Relaxed structures from a DFT study of an interstitial O2 molecule in amorphous InGaZnO4 of low density (5.24 g/cm³)

They can include metastable forms and reference structures, such as a clean host or a free molecule. Learned potentials proposed many of the starting structures, and made any amorphous part.

A periodic cell (24 Ga, 24 In, 98 O and 24 Zn atoms, charge -2), relaxed in HSE06:
170
Lattice="13.4954 0 0 0 13.4954 0 0 0 13.4954" pbc="T T T"
O 10.047 9.399 0.029
Zn 11.925 1.695 0.205
O 4.643 11.255 0.151
O 9.988 1.499 0.31
Ga 6.006 7.842 0.281
O 4.496 1.111 0.352
In 8.977 13.232 0.44
O 2.126 9.272 0.517
O 1.916 12.472 0.511
Zn 9.063 3.144 0.638
O 6.082 5.992 0.585
Zn 9.228 7.672 0.666
O 12.794 10.335 0.725
O 13.019 0.162 0.762
Ga 0.697 5.891 0.809
O 2.455 6.321 0.943
O 0.6 4.075 1.063
Zn 3.005 10.871 1.092
Ga 11.028 10.405 1.164
O 10.642 12.181 1.16
In 5.868 12.486 1.183
Zn 2.159 2.911 1.282
Zn 0.513 9.041 1.494
O 4.733 7.962 1.58
O 3.745 3.72 1.815
In 4.304 5.732 1.773
O 7.888 12.081 1.759
O 13.304 7.082 1.894
Zn 1.066 13.41 2.031
O 11.959 2.055 2.273
O 10.007 7.449 2.431
In 11.636 13.452 2.438
In 4.517 1.897 2.464
O 8.909 3.234 2.641
Zn 13.154 3.513 2.584
O 2.099 1.418 2.736
Zn 11.564 6.389 2.756
O 5.988 10.818 2.887
O 5.14 13.487 2.881
Zn 4.739 9.226 2.977
O 11.009 10.072 3.044
O 6.039 3.147 3.1
O 11.523 4.506 3.1
O 3.318 10.727 3.25
Ga 10.524 2.704 3.331
Ga 7.787 11.117 3.306
O 13.208 12.427 3.293
O 10.102 0.8 3.53
O 0.362 9.507 3.489
Ga 9.842 8.736 3.71
O 4.388 5.858 3.799
Ga 7.634 2.933 3.915
Zn 0.538 7.476 3.878
O 8.098 9.359 3.928
Ga 12.606 10.771 3.875
In 4.774 11.944 4.217
O 0.406 3.535 4.404
O 2.273 7.885 4.412
Zn 2.096 9.827 4.501
O 8.913 11.911 4.53
O 12.527 6.554 4.629
In 1.885 2.21 4.66
In 5.152 4.256 4.746
Ga 8.959 0.22 4.82
O 3.926 2.523 4.79
O 5.166 8.6 4.824
O 7.701 1.488 5.085
In 12.159 4.428 5.147
O 10.589 3.047 5.163
Ga 6.735 9.331 5.349
O 7.167 4.079 5.36
In 3.838 7.099 5.438
O 10.333 8.291 5.413
O 6.33 11.13 5.547
O 12.169 11.021 5.644
Zn 10.353 11.63 5.973
O 4.299 12.924 5.997
Zn 4.271 1.347 6.303
O 2.04 10.694 6.32
O 2.024 1.102 6.408
O 9.857 0.004 6.466
O 4.59 5.418 6.458
In 11.914 7.303 6.501
Zn 10.4 1.912 6.748
O 7.604 8.46 6.726
Ga 9.377 8.783 6.914
Zn 2.456 12.613 6.893
O 11.949 5.267 7.026
O 13.479 8.515 7.003
In 7.264 2.967 7.075
In 0.032 10.68 7.241
O 2.979 7.841 7.294
O 12.115 2.31 7.427
O 9.646 10.521 7.417
In 5.711 11.854 7.415
O 5.399 2.115 7.643
In 0.482 1.421 7.821
O 0.824 3.547 7.923
In 3.415 9.819 7.906
O 0.725 12.699 7.949
O 10.572 7.905 8.018
O 5.46 9.851 8.015
O 8.821 2.056 8.051
Ga 1.318 7.837 8.072
Zn 8.718 13.485 8.133
Ga 12.533 3.976 8.182
Ga 5.073 5.373 8.217
O 6.786 4.599 8.407
Zn 6.611 8.274 8.413
O 3.693 11.96 8.408
O 6.836 13.191 8.402
O 12.3 10.978 8.902
O 1.604 9.495 8.984
Zn 1.828 4.66 9.056
O 0.76 6.399 9.052
O 5.409 6.982 9.07
Ga 10.484 10.804 9.057
O 3.748 4.615 9.211
O 9.867 12.502 9.39
In 5.663 1.28 9.512
O 8.305 7.224 9.495
O 13.326 1.129 9.768
Ga 7.743 5.47 9.762
Ga 10.049 7.769 9.79
O 12.013 3.969 9.937
In 0.04 12.518 9.988
Zn 8.837 2.435 10.084
O 9.086 4.337 10.236
Ga 3.602 12.228 10.248
O 9.846 9.561 10.332
Ga 12.108 2.212 10.582
O 10.429 1.473 10.713
O 7.306 1.382 10.78
O 11.314 6.799 10.75
Ga 1.777 9.755 10.85
O 3.51 10.456 10.841
O 5.071 13.206 10.779
O 1.785 3.947 10.931
In 13.422 6.735 10.918
O 2.225 13.236 10.896
Ga 3.645 4.174 11.044
Zn 5.14 6.772 10.959
Ga 10.403 13.148 11.031
O 4.719 2.652 11.118
Zn 10.651 4.94 11.178
O 6.672 5.571 11.26
O 0.603 11.015 11.351
Zn 7.036 12.743 11.384
O 1.458 8.064 11.492
O 6.872 10.799 11.454
O 12.104 12.752 11.563
O 3.788 5.79 11.925
Zn 5.119 10.257 12.04
In 8.656 10.065 12.116
O 9.131 12.271 12.056
O 12.564 2.779 12.28
O 4.902 8.278 12.29
Ga 0.713 3.608 12.393
In 6.052 1.899 12.568
O 0.154 5.544 12.551
In 2.836 0.482 12.726
Ga 7.197 5.114 12.928
In 2.97 7.652 12.962
O 1.777 2.201 13.068
O 9.961 4.771 13.144
In 13.412 11.954 13.096
O 8.96 5.838 13.224
O 6.979 0.125 13.255
O 7.299 3.353 13.331
O 7.634 8.48 13.384

A periodic cell (24 Ga, 24 In, 96 O and 24 Zn atoms), relaxed in r2SCAN:
168
Lattice="13.4954 0 0 0 13.4954 0 0 0 13.4954" pbc="T T T"
Zn 11.771 1.739 0.123
O 10.008 9.496 0.065
O 4.626 11.066 0.145
O 9.792 1.567 0.238
O 4.439 0.965 0.314
Ga 6.011 7.718 0.284
In 8.962 13.174 0.372
O 1.893 12.525 0.467
O 12.992 0.249 0.692
Ga 0.713 5.936 0.725
O 6.067 5.911 0.74
O 2.501 6.291 0.691
O 1.995 9.504 0.72
O 12.763 10.361 0.717
Zn 8.466 2.803 0.802
O 0.639 4.103 0.982
Zn 9.057 8.075 1.007
In 5.889 12.321 1.148
O 10.693 12.281 1.072
Zn 2.154 2.863 1.21
Ga 11.02 10.507 1.172
Zn 2.994 11.051 1.215
O 4.62 7.998 1.488
Zn 0.383 9.074 1.597
O 3.761 3.654 1.708
O 7.952 11.907 1.664
In 4.205 5.674 1.783
O 13.355 7.104 1.868
Zn 1.034 13.481 1.961
O 11.873 2.132 2.145
In 11.643 0.03 2.415
In 4.522 1.84 2.42
Zn 13.13 3.539 2.464
O 10.047 7.495 2.456
O 8.805 3.279 2.618
O 2.12 1.417 2.67
Zn 11.633 6.441 2.719
O 5.247 13.45 2.826
O 6.006 10.768 2.851
O 11.494 4.551 2.999
Zn 4.709 9.225 2.95
O 11.018 10.16 3.042
O 6.034 3.124 3.081
Ga 10.467 2.774 3.237
O 3.336 10.775 3.244
Ga 7.812 11.088 3.295
O 13.22 12.482 3.252
O 10.035 0.859 3.432
O 0.341 9.524 3.563
Ga 9.918 8.803 3.744
O 4.264 5.783 3.804
Zn 0.595 7.489 3.945
O 8.14 9.324 3.89
Ga 12.625 10.844 3.888
Ga 7.599 2.923 3.965
In 4.842 11.945 4.204
O 0.388 3.524 4.278
O 2.355 7.924 4.309
Zn 2.12 9.854 4.487
O 8.953 11.921 4.484
In 1.869 2.201 4.611
O 12.559 6.557 4.571
O 3.927 2.474 4.722
O 5.216 8.536 4.741
Ga 8.976 0.233 4.78
In 5.131 4.215 4.753
O 7.701 1.477 5.121
O 10.516 3.098 5.082
In 12.149 4.417 5.054
Ga 6.774 9.255 5.316
O 7.156 4.089 5.381
In 3.861 7.084 5.427
O 10.413 8.322 5.408
O 6.415 11.07 5.49
O 12.194 11.066 5.653
Zn 10.372 11.641 5.944
O 4.4 12.89 5.997
Zn 4.301 1.32 6.24
O 2.107 1.02 6.316
O 2.123 10.655 6.304
O 9.924 0.029 6.4
O 4.643 5.401 6.469
In 11.97 7.292 6.472
Zn 10.477 1.929 6.666
O 7.65 8.383 6.689
O 0.071 8.495 6.906
Ga 9.407 8.789 6.886
Zn 2.559 12.557 6.854
O 12.035 5.243 6.969
O 12.293 2.283 7.118
In 7.322 2.953 7.086
In 0.098 10.66 7.204
O 3.039 7.797 7.278
O 9.643 10.536 7.384
In 5.813 11.77 7.373
O 5.439 2.087 7.572
In 0.584 1.324 7.741
O 1.032 3.472 7.838
In 3.489 9.772 7.915
O 0.832 12.636 7.918
O 8.932 2.064 8.028
Ga 12.744 3.887 7.966
Ga 1.365 7.82 8.02
O 10.637 7.935 7.975
O 5.546 9.758 7.97
Zn 8.807 0.006 8.067
Ga 5.124 5.313 8.225
Zn 6.681 8.197 8.409
O 3.794 11.904 8.381
O 6.945 13.12 8.358
O 6.82 4.532 8.531
O 12.365 10.935 8.874
Zn 1.873 4.676 9.025
O 0.819 6.39 9.022
O 1.637 9.455 8.971
Ga 10.547 10.813 8.992
O 5.45 6.918 9.107
O 3.786 4.572 9.229
O 9.949 12.517 9.311
In 5.71 1.122 9.382
O 8.373 7.212 9.431
O 13.359 1.079 9.677
O 12.183 3.842 9.707
Ga 10.1 7.823 9.731
Ga 7.791 5.484 9.84
In 0.118 12.466 9.958
Zn 8.858 2.393 10.071
O 9.154 4.31 10.244
Ga 3.682 12.15 10.222
O 9.913 9.585 10.301
Zn 10.853 5.024 10.355
Ga 12.166 2.15 10.529
O 11.431 6.824 10.583
O 7.326 1.341 10.706
O 10.467 1.466 10.689
O 5.198 13.05 10.747
Ga 1.825 9.724 10.831
O 3.58 10.373 10.807
O 2.267 13.164 10.786
O 4.524 2.216 10.939
Ga 3.649 3.832 10.947
In 0.081 6.784 10.917
O 1.804 4.106 10.96
Zn 5.189 6.653 10.968
Ga 10.451 13.134 10.966
Zn 7.126 12.607 11.261
O 6.899 10.656 11.363
O 0.637 10.964 11.358
O 6.981 5.829 11.456
O 12.147 12.748 11.515
O 1.625 8.058 11.591
O 9.138 12.25 11.949
O 4.515 5.021 12.044
Zn 5.169 10.163 12.002
In 8.707 10.054 12.05
O 12.541 2.789 12.217
O 4.888 8.107 12.27
In 5.92 1.583 12.414
Ga 0.678 3.649 12.385
O 0.026 5.564 12.528
In 2.785 0.479 12.62
Ga 6.228 4.804 12.773
O 1.792 2.235 12.953
In 13.408 11.967 13.082
O 6.965 13.443 13.185
O 6.946 3.207 13.25
In 3.03 8.065 13.295
O 7.6 8.473 13.453
